Relaxed crystal structures

Li2PrGe2 (I4/mmm), relaxed in r2SCAN:
{"group": "I4/mmm", "cell": {"a": 4.2, "c": 11.328}, "sites": [["Li", "4d", 0, 0.5, 0.25], ["Pr", "2a", 0, 0, 0], ["Ge", "4e", 0, 0, 0.3916]]}

Li2ThGe2 (I4/mmm), relaxed in r2SCAN:
{"group": "I4/mmm", "cell": {"a": 4.164, "c": 11.171}, "sites": [["Li", "4d", 0, 0.5, 0.25], ["Th", "2a", 0, 0, 0], ["Ge", "4e", 0, 0, 0.3887]]}

Li2NpGe2 (I4/mmm), relaxed in r2SCAN:
{"group": "I4/mmm", "cell": {"a": 4.098, "c": 11.338}, "sites": [["Li", "4d", 0, 0.5, 0.25], ["Np", "2a", 0, 0, 0], ["Ge", "4e", 0, 0, 0.3923]]}

Li2PuGe2 (I4/mmm), relaxed in r2SCAN:
{"group": "I4/mmm", "cell": {"a": 4.122, "c": 11.308}, "sites": [["Li", "4d", 0, 0.5, 0.25], ["Pu", "2a", 0, 0, 0], ["Ge", "4e", 0, 0, 0.3926]]}

PaRu2Ge2 (I4/mmm), relaxed in r2SCAN:
{"group": "I4/mmm", "cell": {"a": 4.235, "c": 9.762}, "sites": [["Ru", "4d", 0, 0.5, 0.25], ["Pa", "2a", 0, 0, 0], ["Ge", "4e", 0, 0, 0.3721]]}

Li2YGe2 (I4/mmm), relaxed in r2SCAN:
{"group": "I4/mmm", "cell": {"a": 4.031, "c": 11.476}, "sites": [["Li", "4d", 0, 0.5, 0.25], ["Y", "2a", 0, 0, 0], ["Ge", "4e", 0, 0, 0.394]]}

Li2HfGe2 (I4/mmm), relaxed in PBEsol:
{"group": "I4/mmm", "cell": {"a": 3.704, "c": 11.574}, "sites": [["Li", "4d", 0, 0.5, 0.25], ["Hf", "2a", 0, 0, 0], ["Ge", "4e", 0, 0, 0.3957]]}

Li2ScGe2 (I4/mmm), relaxed in r2SCAN:
{"group": "I4/mmm", "cell": {"a": 3.843, "c": 11.559}, "sites": [["Li", "4d", 0, 0.5, 0.25], ["Sc", "2a", 0, 0, 0], ["Ge", "4e", 0, 0, 0.397]]}

Li2ThGe2 (P4/nmm), relaxed in r2SCAN:
{"group": "P4/nmm", "origin": 2, "cell": {"a": 4.185, "c": 10.72}, "sites": [["Th", "2c", 0.25, 0.25, 0.2594], ["Li", "2a", 0.75, 0.25, 0], ["Li", "2c", 0.25, 0.25, 0.6233], ["Ge", "2b", 0.75, 0.25, 0.5], ["Ge", "2c", 0.25, 0.25, 0.8478]]}

Li2ThGe2 (P21/m), relaxed in r2SCAN:
{"group": "P2_1/m", "cell": {"a": 4.246, "b": 4.157, "c": 10.715, "beta": 91.3}, "sites": [["Th", "2e", 0.2684, 0.25, 0.255], ["Li", "2e", 0.7501, 0.25, 0], ["Li", "2e", 0.2007, 0.25, 0.6212], ["Ge", "2e", 0.698, 0.25, 0.5015], ["Ge", "2e", 0.2425, 0.25, 0.8475]]}
